Relaxed structures from a DFT study of these cases:
- a 2-atom W cluster on bare α-Al2O3(0001)
- a single W adatom on bare α-Al2O3(0001)
- a 3-atom W cluster on bare α-Al2O3(0001)
- a 4-atom W cluster on bare α-Al2O3(0001)
- a 5-atom W cluster on bare α-Al2O3(0001)
- a 6-atom W cluster on bare α-Al2O3(0001)

They can include metastable forms and reference structures, such as a clean host or a free molecule. Learned potentials proposed many of the starting structures, and made any amorphous part.

A slab (Al56O84W3), relaxed in PBEsol with the first 35 atoms held:
143
Lattice="12.5758 0 0 -6.2879 10.891 0 0 0 25.3" pbc="T T F"
Al 0.001 0 2
Al 8.085 1.556 2
Al 3.594 3.112 2
Al -0.897 4.668 2
Al 7.187 6.224 2
Al 2.696 7.78 2
Al -1.796 9.336 2
O 11.002 0.59 2.137
O 1.299 1.069 2.137
O 3.871 1.453 2.137
O 6.511 2.146 2.137
O 9.383 2.625 2.137
O -0.621 3.009 2.137
O 2.019 3.702 2.137
O 4.892 4.181 2.137
O 7.464 4.565 2.137
O -2.472 5.258 2.137
O 0.401 5.737 2.137
O 2.972 6.121 2.137
O 5.612 6.814 2.137
O -4.091 7.293 2.137
O -1.519 7.677 2.137
O 1.121 8.369 2.137
O 3.994 8.848 2.137
O 6.565 9.233 2.137
O -3.37 9.925 2.137
O -0.498 10.404 2.137
O 2.074 10.789 2.137
Al 5.39 1.038 3.002
Al 0.899 2.593 3.002
Al 8.984 4.149 3.002
Al 4.492 5.705 3.002
Al 0.001 7.261 3.002
Al -4.49 8.817 3.002
Al 3.594 10.373 3.002
Al 2.699 0.511 3.296
Al 10.779 2.072 3.297
Al 6.29 3.634 3.286
Al 1.798 5.193 3.292
Al -2.69 6.748 3.299
Al 5.387 8.298 3.3
Al 0.895 9.85 3.3
O 4.274 0.058 4.287
O 6.79 0.547 4.28
O 9.597 0.951 4.31
O -0.21 1.614 4.302
O 2.292 2.118 4.275
O 5.118 2.485 4.26
O 7.889 3.173 4.286
O 10.401 3.668 4.31
O 0.611 4.043 4.292
O 3.368 4.729 4.273
O 5.908 5.233 4.289
O 8.7 5.603 4.29
O -1.123 6.277 4.301
O 1.395 6.78 4.289
O 4.203 7.156 4.299
O 6.969 7.862 4.289
O -3.094 8.347 4.293
O -0.288 8.702 4.287
O 2.478 9.402 4.298
O 4.987 9.896 4.292
O -4.783 10.292 4.316
Al 3.616 3.101 5.114
Al 8.066 1.536 5.188
Al -0.878 4.678 5.226
Al 7.19 6.259 5.192
Al 2.68 7.777 5.205
Al -1.79 9.329 5.206
Al 6.26 10.881 5.21
Al 0.908 2.598 5.54
Al 8.999 4.152 5.53
Al 5.386 1.004 5.629
Al 4.483 5.734 5.624
Al -0.004 7.267 5.616
Al -4.482 8.838 5.62
Al 3.585 10.363 5.622
O 3.856 1.672 6.428
O 6.716 2.036 6.423
O 4.701 4.074 6.396
O 8.37 0.124 6.506
O 11.174 0.477 6.503
O -0.554 3.186 6.54
O 2.171 3.589 6.514
O 7.508 4.747 6.5
O -2.331 5.112 6.54
O 0.204 5.643 6.507
O 2.959 6.315 6.489
O 5.818 6.687 6.496
O 8.297 7.209 6.493
O -1.518 7.878 6.506
O 1.292 8.252 6.515
O 3.814 8.739 6.502
O 6.58 9.464 6.517
O -3.19 9.831 6.517
O -0.677 10.276 6.475
O 1.141 1.078 6.608
O 9.184 2.627 6.612
Al 6.265 3.616 7.307
Al 1.822 5.199 7.541
Al -2.7 6.768 7.533
Al 5.373 8.262 7.539
Al 0.878 9.863 7.538
Al 2.778 0.521 7.566
Al 10.779 2.047 7.582
Al 3.635 3.121 7.64
Al 8.009 1.522 7.832
Al 7.156 6.222 7.814
Al 2.721 7.753 7.804
Al -1.773 9.375 7.818
Al 6.286 10.866 7.831
Al -0.868 4.667 7.857
Al 0.904 2.551 8.28
Al 9.005 4.123 8.271
O 5.177 2.605 8.438
O 0.678 4.223 8.634
O 6.006 5.05 8.634
O 8.696 5.783 8.609
O 4.232 7.303 8.636
O 4.155 0.013 8.672
O 6.89 0.44 8.657
O 9.563 1.133 8.677
O -0.402 1.504 8.67
O 2.534 2.069 8.674
O 7.623 3.117 8.667
O -2.007 3.547 8.657
O 3.287 4.59 8.69
O -1.297 6.198 8.673
O 1.601 6.647 8.69
O 6.785 7.743 8.685
O -2.9 8.239 8.675
O -0.269 8.914 8.682
O 2.288 9.286 8.664
O 5.16 9.759 8.682
O -4.742 10.491 8.678
Al 0.019 7.255 8.802
Al -4.482 8.82 8.814
Al 3.581 10.363 8.838
Al 5.396 1.045 9.398
Al 4.492 5.787 9.473
W 6.005 3.623 10.263
W 3.757 3.324 10.462
W 4.741 4.831 11.896

A slab (Al56O84W3), relaxed in rev-vdW-DF2 with the first 35 atoms held:
143
Lattice="12.5758 0 0 -6.2879 10.891 0 0 0 25.3" pbc="T T F"
Al 0.001 0 2
Al 8.085 1.556 2
Al 3.594 3.112 2
Al -0.897 4.668 2
Al 7.187 6.224 2
Al 2.696 7.78 2
Al -1.796 9.336 2
O 11.002 0.59 2.137
O 1.299 1.069 2.137
O 3.871 1.453 2.137
O 6.511 2.146 2.137
O 9.383 2.625 2.137
O -0.621 3.009 2.137
O 2.019 3.702 2.137
O 4.892 4.181 2.137
O 7.464 4.565 2.137
O -2.472 5.258 2.137
O 0.401 5.737 2.137
O 2.972 6.121 2.137
O 5.612 6.814 2.137
O -4.091 7.293 2.137
O -1.519 7.677 2.137
O 1.121 8.369 2.137
O 3.994 8.848 2.137
O 6.565 9.233 2.137
O -3.37 9.925 2.137
O -0.498 10.404 2.137
O 2.074 10.789 2.137
Al 5.39 1.038 3.002
Al 0.899 2.593 3.002
Al 8.984 4.149 3.002
Al 4.492 5.705 3.002
Al 0.001 7.261 3.002
Al -4.49 8.817 3.002
Al 3.594 10.373 3.002
Al 2.699 0.511 3.304
Al 10.779 2.073 3.306
Al 6.29 3.634 3.294
Al 1.798 5.193 3.3
Al -2.69 6.748 3.307
Al 5.388 8.298 3.307
Al 0.895 9.85 3.307
O 4.273 0.058 4.296
O 6.79 0.548 4.289
O 9.597 0.952 4.318
O -0.21 1.614 4.312
O 2.293 2.117 4.288
O 5.116 2.487 4.271
O 7.887 3.173 4.298
O 10.401 3.667 4.321
O 0.612 4.043 4.303
O 3.368 4.729 4.283
O 5.908 5.232 4.299
O 8.701 5.603 4.302
O -1.123 6.277 4.309
O 1.397 6.78 4.298
O 4.203 7.157 4.307
O 6.968 7.86 4.299
O -3.094 8.345 4.301
O -0.288 8.704 4.297
O 2.477 9.402 4.305
O 4.988 9.895 4.3
O -4.783 10.292 4.325
Al 3.614 3.102 5.131
Al 8.067 1.538 5.199
Al -0.878 4.678 5.232
Al 7.191 6.255 5.203
Al 2.681 7.779 5.214
Al -1.792 9.328 5.216
Al 6.261 10.881 5.219
Al 5.386 1.005 5.642
Al 0.908 2.596 5.566
Al 9 4.152 5.56
Al 4.483 5.733 5.637
Al -0.003 7.268 5.635
Al -4.483 8.836 5.638
Al 3.584 10.365 5.638
O 6.714 2.038 6.445
O 4.703 4.076 6.421
O 8.367 0.121 6.519
O 11.175 0.48 6.517
O 3.859 1.671 6.452
O 2.176 3.593 6.531
O 7.5 4.748 6.519
O 0.209 5.64 6.521
O 2.959 6.315 6.508
O 5.814 6.69 6.516
O 8.298 7.204 6.51
O -1.522 7.879 6.522
O 1.296 8.257 6.529
O 3.815 8.74 6.515
O 6.575 9.46 6.533
O -3.19 9.832 6.531
O -0.676 10.277 6.494
O 1.143 1.067 6.624
O 9.188 2.615 6.626
O -0.561 3.187 6.556
O -2.323 5.121 6.557
Al 6.264 3.616 7.331
Al -2.7 6.769 7.544
Al 2.775 0.516 7.578
Al 10.778 2.044 7.587
Al 1.822 5.202 7.553
Al 5.372 8.266 7.551
Al 0.88 9.861 7.553
Al 3.636 3.123 7.668
Al 8.013 1.518 7.846
Al 7.154 6.222 7.832
Al 2.718 7.759 7.821
Al -1.774 9.371 7.837
Al 6.287 10.862 7.846
Al -0.867 4.673 7.864
Al 0.9 2.551 8.371
Al 9.007 4.122 8.387
O 5.176 2.607 8.478
O 8.694 5.788 8.644
O 4.153 0.011 8.695
O 6.891 0.44 8.677
O 9.564 1.129 8.703
O -0.408 1.496 8.698
O 2.535 2.067 8.703
O 7.624 3.108 8.704
O -1.994 3.546 8.687
O 0.675 4.23 8.662
O 3.288 4.596 8.72
O 6.005 5.053 8.668
O -1.293 6.199 8.7
O 1.597 6.653 8.715
O 4.23 7.308 8.656
O 6.788 7.744 8.711
O -2.906 8.24 8.7
O -0.27 8.907 8.708
O 2.294 9.29 8.692
O 5.155 9.764 8.707
O -4.745 10.483 8.707
Al 0.018 7.253 8.904
Al -4.484 8.818 8.91
Al 3.581 10.365 8.926
Al 5.398 1.035 9.427
Al 4.491 5.797 9.494
W 5.995 3.616 10.32
W 3.733 3.34 10.535
W 4.736 4.87 11.944

A slab (Al56O84W3), relaxed in PBEsol with the first 35 atoms held:
143
Lattice="12.5758 0 0 -6.2879 10.891 0 0 0 25.3" pbc="T T F"
Al 0.001 0 2
Al 8.085 1.556 2
Al 3.594 3.112 2
Al -0.897 4.668 2
Al 7.187 6.224 2
Al 2.696 7.78 2
Al -1.796 9.336 2
O 11.002 0.59 2.137
O 1.299 1.069 2.137
O 3.871 1.453 2.137
O 6.511 2.146 2.137
O 9.383 2.625 2.137
O -0.621 3.009 2.137
O 2.019 3.702 2.137
O 4.892 4.181 2.137
O 7.464 4.565 2.137
O -2.472 5.258 2.137
O 0.401 5.737 2.137
O 2.972 6.121 2.137
O 5.612 6.814 2.137
O -4.091 7.293 2.137
O -1.519 7.677 2.137
O 1.121 8.369 2.137
O 3.994 8.848 2.137
O 6.565 9.233 2.137
O -3.37 9.925 2.137
O -0.498 10.404 2.137
O 2.074 10.789 2.137
Al 5.39 1.038 3.002
Al 0.899 2.593 3.002
Al 8.984 4.149 3.002
Al 4.492 5.705 3.002
Al 0.001 7.261 3.002
Al -4.49 8.817 3.002
Al 3.594 10.373 3.002
Al 2.688 0.52 3.288
Al 10.782 2.076 3.296
Al 6.294 3.636 3.295
Al 1.795 5.189 3.299
Al -2.698 6.739 3.299
Al 5.392 8.296 3.298
Al 0.904 9.849 3.295
O 4.289 0.057 4.287
O 6.796 0.561 4.297
O 9.599 0.931 4.286
O -0.216 1.624 4.275
O 2.317 2.119 4.291
O 5.103 2.493 4.286
O 7.856 3.159 4.308
O 10.374 3.672 4.288
O 0.614 4.053 4.294
O 3.378 4.746 4.284
O 5.893 5.227 4.293
O 8.693 5.59 4.285
O -1.114 6.294 4.303
O 1.398 6.79 4.3
O 4.205 7.16 4.297
O 6.968 7.839 4.293
O -3.093 8.328 4.286
O -0.286 8.733 4.314
O 2.477 9.396 4.294
O 4.99 9.89 4.282
O -4.771 10.263 4.276
Al 8.114 1.542 5.21
Al 3.592 3.15 5.185
Al -0.91 4.667 5.204
Al 7.192 6.218 5.2
Al 2.697 7.781 5.204
Al -1.82 9.314 5.185
Al 6.286 10.888 5.159
Al 5.403 1.042 5.5
Al 0.887 2.616 5.62
Al 8.979 4.15 5.606
Al 4.496 5.722 5.609
Al 0.005 7.257 5.615
Al -4.507 8.795 5.629
Al 3.602 10.364 5.605
O 1.113 0.957 6.414
O -3.17 9.821 6.449
O 8.384 0.101 6.497
O 11.178 0.48 6.478
O 3.931 1.629 6.497
O 9.185 2.525 6.507
O -0.634 3.232 6.463
O 2.225 3.577 6.488
O 4.705 4.099 6.492
O 7.472 4.762 6.511
O -2.312 5.146 6.515
O 0.221 5.641 6.521
O 2.983 6.322 6.517
O 5.79 6.709 6.511
O 8.303 7.171 6.474
O -1.507 7.909 6.508
O 1.289 8.264 6.521
O 3.816 8.755 6.512
O 6.573 9.46 6.483
O 6.616 1.993 6.558
O -0.698 10.421 6.611
Al 2.661 0.523 7.281
Al 10.819 2.075 7.501
Al 6.283 3.66 7.541
Al 1.786 5.147 7.546
Al -2.717 6.753 7.529
Al 5.431 8.311 7.528
Al 0.929 9.848 7.563
Al 0.009 0.013 7.746
Al 8.126 1.545 7.832
Al 3.579 3.125 7.801
Al -0.869 4.636 7.81
Al 7.2 6.264 7.803
Al 2.709 7.764 7.797
Al -1.848 9.307 7.824
Al 5.454 1.042 8.145
O -0.356 1.537 8.574
O 2.43 1.956 8.585
O 5.104 2.671 8.608
O -2.993 8.242 8.649
O -4.691 10.455 8.568
O 4.09 0.029 8.667
O 6.986 0.438 8.651
O 9.648 1.137 8.67
O 7.686 3.081 8.655
O -2.006 3.541 8.667
O 0.643 4.169 8.664
Al 8.993 4.155 8.727
O 3.192 4.627 8.691
O 6.082 5.13 8.673
O 8.705 5.823 8.683
O -1.306 6.18 8.662
O 1.584 6.653 8.676
O 4.232 7.381 8.675
O 6.819 7.785 8.657
O -0.297 8.922 8.667
O 2.314 9.286 8.687
O 5.218 9.794 8.668
Al 4.496 5.712 8.769
Al 0 7.254 8.761
Al 3.625 10.36 8.788
Al 0.873 2.54 9.283
Al -4.515 8.772 9.364
W 2.611 0.346 10.203
W 1.237 1.462 11.782
W -4.618 10.075 11.891

A slab (Al56O84W3), relaxed in rev-vdW-DF2 with the first 35 atoms held:
143
Lattice="12.5758 0 0 -6.2879 10.891 0 0 0 25.3" pbc="T T F"
Al 0.001 0 2
Al 8.085 1.556 2
Al 3.594 3.112 2
Al -0.897 4.668 2
Al 7.187 6.224 2
Al 2.696 7.78 2
Al -1.796 9.336 2
O 11.002 0.59 2.137
O 1.299 1.069 2.137
O 3.871 1.453 2.137
O 6.511 2.146 2.137
O 9.383 2.625 2.137
O -0.621 3.009 2.137
O 2.019 3.702 2.137
O 4.892 4.181 2.137
O 7.464 4.565 2.137
O -2.472 5.258 2.137
O 0.401 5.737 2.137
O 2.972 6.121 2.137
O 5.612 6.814 2.137
O -4.091 7.293 2.137
O -1.519 7.677 2.137
O 1.121 8.369 2.137
O 3.994 8.848 2.137
O 6.565 9.233 2.137
O -3.37 9.925 2.137
O -0.498 10.404 2.137
O 2.074 10.789 2.137
Al 5.39 1.038 3.002
Al 0.899 2.593 3.002
Al 8.984 4.149 3.002
Al 4.492 5.705 3.002
Al 0.001 7.261 3.002
Al -4.49 8.817 3.002
Al 3.594 10.373 3.002
Al 2.688 0.521 3.295
Al 10.782 2.077 3.303
Al 6.294 3.636 3.304
Al 1.795 5.189 3.306
Al -2.697 6.738 3.306
Al 5.392 8.296 3.306
Al 0.904 9.849 3.303
O 4.288 0.056 4.298
O 6.797 0.561 4.309
O 9.6 0.931 4.295
O -0.216 1.624 4.284
O 2.318 2.118 4.301
O 5.103 2.492 4.297
O 7.855 3.158 4.319
O 10.375 3.672 4.298
O 0.614 4.053 4.303
O 3.376 4.744 4.294
O 5.893 5.226 4.301
O 8.692 5.592 4.295
O -1.114 6.295 4.31
O 1.398 6.791 4.308
O 4.205 7.16 4.306
O 6.967 7.839 4.302
O -3.093 8.328 4.294
O -0.286 8.735 4.324
O 2.477 9.396 4.303
O 4.993 9.889 4.292
O -4.772 10.265 4.286
Al 8.117 1.541 5.22
Al 3.593 3.149 5.198
Al -0.91 4.67 5.214
Al 7.189 6.216 5.21
Al 2.697 7.781 5.214
Al -1.822 9.312 5.196
Al 6.286 10.89 5.173
Al 5.403 1.042 5.518
Al 0.887 2.617 5.633
Al 8.98 4.151 5.629
Al 4.494 5.722 5.629
Al 0.006 7.26 5.636
Al -4.508 8.794 5.643
Al 3.604 10.362 5.625
O 1.115 0.959 6.435
O 8.383 0.102 6.514
O 11.181 0.481 6.495
O 3.927 1.628 6.517
O 9.188 2.52 6.524
O -0.634 3.231 6.484
O 2.222 3.58 6.509
O 4.705 4.095 6.508
O 7.465 4.763 6.526
O -2.306 5.153 6.53
O 0.223 5.64 6.535
O 2.976 6.323 6.534
O 5.791 6.711 6.525
O 8.306 7.171 6.494
O -1.509 7.911 6.524
O 1.293 8.27 6.537
O 3.821 8.749 6.529
O 6.574 9.458 6.506
O -3.173 9.822 6.467
O 6.615 1.996 6.583
O -0.693 10.42 6.635
Al 2.659 0.522 7.305
Al 10.82 2.075 7.519
Al -2.716 6.753 7.545
Al 5.428 8.308 7.544
Al 6.282 3.662 7.556
Al 1.784 5.153 7.56
Al 0.935 9.847 7.579
Al 0.009 0.012 7.77
Al 3.577 3.128 7.824
Al -0.872 4.642 7.828
Al 7.198 6.261 7.82
Al 2.71 7.764 7.816
Al -1.844 9.305 7.844
Al 8.132 1.547 7.852
Al 5.459 1.042 8.186
O -0.353 1.539 8.601
O 2.426 1.961 8.615
O 5.103 2.673 8.636
O -4.69 10.454 8.606
O 4.094 0.027 8.69
O 6.994 0.438 8.68
O 9.649 1.134 8.702
O 7.692 3.083 8.685
O -2.009 3.547 8.696
O 0.64 4.176 8.688
O 3.194 4.63 8.721
O 6.077 5.132 8.703
O 8.704 5.817 8.71
O -1.302 6.184 8.693
O 1.58 6.66 8.706
O 4.229 7.374 8.706
O 6.817 7.781 8.681
O -2.992 8.244 8.675
O -0.295 8.918 8.698
O 2.323 9.287 8.715
O 5.214 9.795 8.698
Al 8.992 4.154 8.849
Al 4.496 5.71 8.877
Al 0 7.255 8.872
Al 3.627 10.362 8.889
Al 0.87 2.55 9.315
Al -4.519 8.77 9.39
W 2.629 0.354 10.259
W 1.244 1.467 11.83
W -4.609 10.052 11.936

A slab (Al56O84W4, net moment 2 μB), relaxed in r2SCAN+rVV10 with the first 35 atoms held:
144
Lattice="12.5758 0 0 -6.2879 10.891 0 0 0 25.3" pbc="T T F"
Al 0.001 0 2
Al 8.085 1.556 2
Al 3.594 3.112 2
Al -0.897 4.668 2
Al 7.187 6.224 2
Al 2.696 7.78 2
Al -1.796 9.336 2
O 11.002 0.59 2.137
O 1.299 1.069 2.137
O 3.871 1.453 2.137
O 6.511 2.146 2.137
O 9.383 2.625 2.137
O -0.621 3.009 2.137
O 2.019 3.702 2.137
O 4.892 4.181 2.137
O 7.464 4.565 2.137
O -2.472 5.258 2.137
O 0.401 5.737 2.137
O 2.972 6.121 2.137
O 5.612 6.814 2.137
O -4.091 7.293 2.137
O -1.519 7.677 2.137
O 1.121 8.369 2.137
O 3.994 8.848 2.137
O 6.565 9.233 2.137
O -3.37 9.925 2.137
O -0.498 10.404 2.137
O 2.074 10.789 2.137
Al 5.39 1.038 3.002
Al 0.899 2.593 3.002
Al 8.984 4.149 3.002
Al 4.492 5.705 3.002
Al 0.001 7.261 3.002
Al -4.49 8.817 3.002
Al 3.594 10.373 3.002
Al 2.694 0.517 3.277
Al 10.784 2.075 3.286
Al 6.289 3.633 3.277
Al 1.794 5.188 3.282
Al -2.693 6.742 3.287
Al 5.388 8.298 3.289
Al 0.9 9.851 3.285
O 4.277 0.053 4.278
O 6.795 0.552 4.282
O 9.601 0.94 4.295
O -0.22 1.618 4.28
O 2.297 2.108 4.256
O 5.112 2.487 4.254
O 7.879 3.174 4.284
O 10.378 3.676 4.283
O 0.604 4.048 4.273
O 3.38 4.742 4.258
O 5.902 5.234 4.282
O 8.691 5.604 4.286
O -1.121 6.283 4.291
O 1.393 6.788 4.28
O 4.208 7.164 4.289
O 6.968 7.848 4.291
O -3.092 8.337 4.287
O -0.287 8.71 4.281
O 2.485 9.399 4.292
O 5 9.893 4.299
O -4.782 10.258 4.286
Al 3.59 3.117 5.103
Al 0 0.006 5.184
Al 8.091 1.551 5.176
Al -0.896 4.663 5.19
Al 7.182 6.235 5.179
Al 2.687 7.776 5.188
Al -1.788 9.325 5.172
Al 5.407 1.022 5.587
Al 0.882 2.606 5.606
Al 8.999 4.152 5.56
Al 4.478 5.726 5.612
Al -0.003 7.259 5.592
Al -4.501 8.806 5.588
Al 3.603 10.368 5.604
O 1.113 0.946 6.429
O 3.894 1.679 6.403
O 6.709 2.037 6.432
O 2.211 3.597 6.401
O 4.723 4.069 6.405
O 8.377 0.113 6.481
O 11.185 0.477 6.5
O 9.187 2.578 6.547
O -0.631 3.231 6.455
O 7.483 4.762 6.487
O -2.328 5.138 6.507
O 0.207 5.64 6.484
O 2.955 6.346 6.452
O 5.8 6.688 6.5
O 8.291 7.198 6.49
O -1.517 7.888 6.488
O 1.278 8.261 6.496
O 3.819 8.752 6.509
O -3.202 9.821 6.474
O -0.706 10.301 6.481
O 6.616 9.434 6.56
Al 2.707 0.553 7.273
Al 6.282 3.613 7.298
Al 10.83 2.082 7.522
Al 1.786 5.162 7.464
Al -2.703 6.747 7.489
Al 5.375 8.274 7.535
Al 0.887 9.859 7.49
Al 3.583 3.143 7.635
Al 0.017 0.045 7.798
Al 8.067 1.539 7.773
Al -0.859 4.64 7.793
Al 7.146 6.22 7.781
Al 2.706 7.748 7.779
Al -1.803 9.371 7.768
O 2.443 1.991 8.439
O 5.149 2.669 8.523
Al 8.99 4.132 8.548
O 3.199 4.637 8.506
O 4.059 0.071 8.626
O 6.926 0.45 8.588
O 9.601 1.139 8.635
O -0.33 1.58 8.611
O -2.005 3.556 8.647
O 0.655 4.192 8.61
O 5.995 5.058 8.644
O 8.674 5.796 8.621
O -1.302 6.191 8.621
O 1.563 6.658 8.637
O -2.935 8.259 8.618
O 2.298 9.297 8.63
O 7.622 3.093 8.662
O 4.211 7.298 8.654
O 6.777 7.73 8.676
O -0.302 8.938 8.651
O 5.187 9.793 8.658
O -4.713 10.535 8.726
Al -0.009 7.27 8.754
Al -4.518 8.828 8.773
Al 3.599 10.369 8.781
Al 4.377 5.676 9.246
Al 5.448 1.016 9.259
Al 0.926 2.61 9.299
W 2.866 1.037 10.273
W 5.656 3.641 10.28
W 3.555 3.318 11.3
W 4.836 1.472 11.726

A slab (Al56O84W4, net moment 2 μB), relaxed in r2SCAN+rVV10 with the first 35 atoms held:
144
Lattice="12.5758 0 0 -6.2879 10.891 0 0 0 25.3" pbc="T T F"
Al 0.001 0 2
Al 8.085 1.556 2
Al 3.594 3.112 2
Al -0.897 4.668 2
Al 7.187 6.224 2
Al 2.696 7.78 2
Al -1.796 9.336 2
O 11.002 0.59 2.137
O 1.299 1.069 2.137
O 3.871 1.453 2.137
O 6.511 2.146 2.137
O 9.383 2.625 2.137
O -0.621 3.009 2.137
O 2.019 3.702 2.137
O 4.892 4.181 2.137
O 7.464 4.565 2.137
O -2.472 5.258 2.137
O 0.401 5.737 2.137
O 2.972 6.121 2.137
O 5.612 6.814 2.137
O -4.091 7.293 2.137
O -1.519 7.677 2.137
O 1.121 8.369 2.137
O 3.994 8.848 2.137
O 6.565 9.233 2.137
O -3.37 9.925 2.137
O -0.498 10.404 2.137
O 2.074 10.789 2.137
Al 5.39 1.038 3.002
Al 0.899 2.593 3.002
Al 8.984 4.149 3.002
Al 4.492 5.705 3.002
Al 0.001 7.261 3.002
Al -4.49 8.817 3.002
Al 3.594 10.373 3.002
Al 2.699 0.521 3.283
Al 10.78 2.071 3.272
Al 6.284 3.633 3.284
Al 1.804 5.186 3.282
Al -2.695 6.748 3.287
Al 5.39 8.296 3.281
Al 0.896 9.852 3.285
O 4.278 0.065 4.283
O 6.782 0.554 4.276
O 9.582 0.944 4.279
O -0.215 1.627 4.258
O 2.309 2.121 4.277
O 5.106 2.491 4.282
O 7.871 3.171 4.282
O 10.382 3.689 4.287
O 0.627 4.047 4.271
O 3.39 4.734 4.276
O 5.909 5.231 4.293
O 8.698 5.599 4.294
O -1.134 6.271 4.31
O 1.391 6.779 4.287
O 4.204 7.153 4.281
O 6.973 7.842 4.281
O -3.088 8.339 4.286
O -0.298 8.705 4.291
O 2.474 9.395 4.286
O 4.986 9.892 4.254
O -4.773 10.264 4.262
Al -6.285 10.887 5.101
Al 8.057 1.538 5.173
Al 3.603 3.122 5.186
Al -0.858 4.652 5.165
Al 7.19 6.245 5.201
Al 2.693 7.768 5.183
Al -1.807 9.342 5.191
Al 8.964 4.157 5.521
Al 5.38 1.038 5.593
Al 0.936 2.595 5.604
Al 4.496 5.704 5.592
Al -0.014 7.266 5.602
Al -4.487 8.821 5.617
Al 3.573 10.354 5.598
O 11.187 0.479 6.385
O 1.123 0.952 6.416
O -0.626 3.243 6.412
O 6.539 9.45 6.433
O 8.367 0.134 6.473
O 3.88 1.665 6.489
O 6.686 2.029 6.475
O 9.212 2.562 6.479
O 2.22 3.607 6.454
O 4.72 4.092 6.486
O 7.513 4.756 6.519
O 0.182 5.632 6.484
O 2.986 6.328 6.489
O 5.794 6.705 6.489
O 8.294 7.197 6.479
O -1.528 7.875 6.509
O 1.291 8.26 6.481
O 3.815 8.744 6.465
O -3.194 9.83 6.478
O -0.683 10.316 6.496
O -2.41 5.05 6.661
Al 10.807 2.049 7.248
Al 5.39 8.315 7.446
Al 2.672 0.541 7.492
Al 6.288 3.635 7.507
Al 1.804 5.167 7.495
Al 0.908 9.86 7.492
Al 0.01 0.01 7.615
Al -2.723 6.791 7.564
Al 8.095 1.542 7.772
Al 3.571 3.111 7.774
Al -0.841 4.638 7.805
Al 7.189 6.289 7.812
Al 2.701 7.808 7.766
Al -1.824 9.352 7.779
Al 9.026 4.207 8.265
O -0.354 1.613 8.41
O 9.673 1.097 8.591
O 2.434 2.017 8.616
O 5.114 2.702 8.633
O 7.745 3.101 8.571
O 0.665 4.194 8.605
O 3.206 4.646 8.639
O 6.066 5.144 8.627
O -1.285 6.178 8.648
O 1.576 6.678 8.619
O 4.23 7.401 8.631
O 6.79 7.845 8.62
O -0.288 8.927 8.633
O 2.306 9.332 8.606
O 5.132 9.883 8.61
O -4.837 10.483 8.605
O -2.216 10.877 8.643
O 6.974 0.459 8.653
O -1.998 3.469 8.693
O 8.695 5.84 8.658
O -2.955 8.277 8.665
Al 5.386 1.042 8.769
Al 4.492 5.731 8.767
Al 0.001 7.269 8.785
Al -4.493 8.866 9.155
Al 0.947 2.604 9.278
Al 3.497 10.35 9.314
W 11.127 1.857 10.165
W 5.846 10.287 10.574
W 10.503 0.12 11.998
W -0.042 1.49 11.952
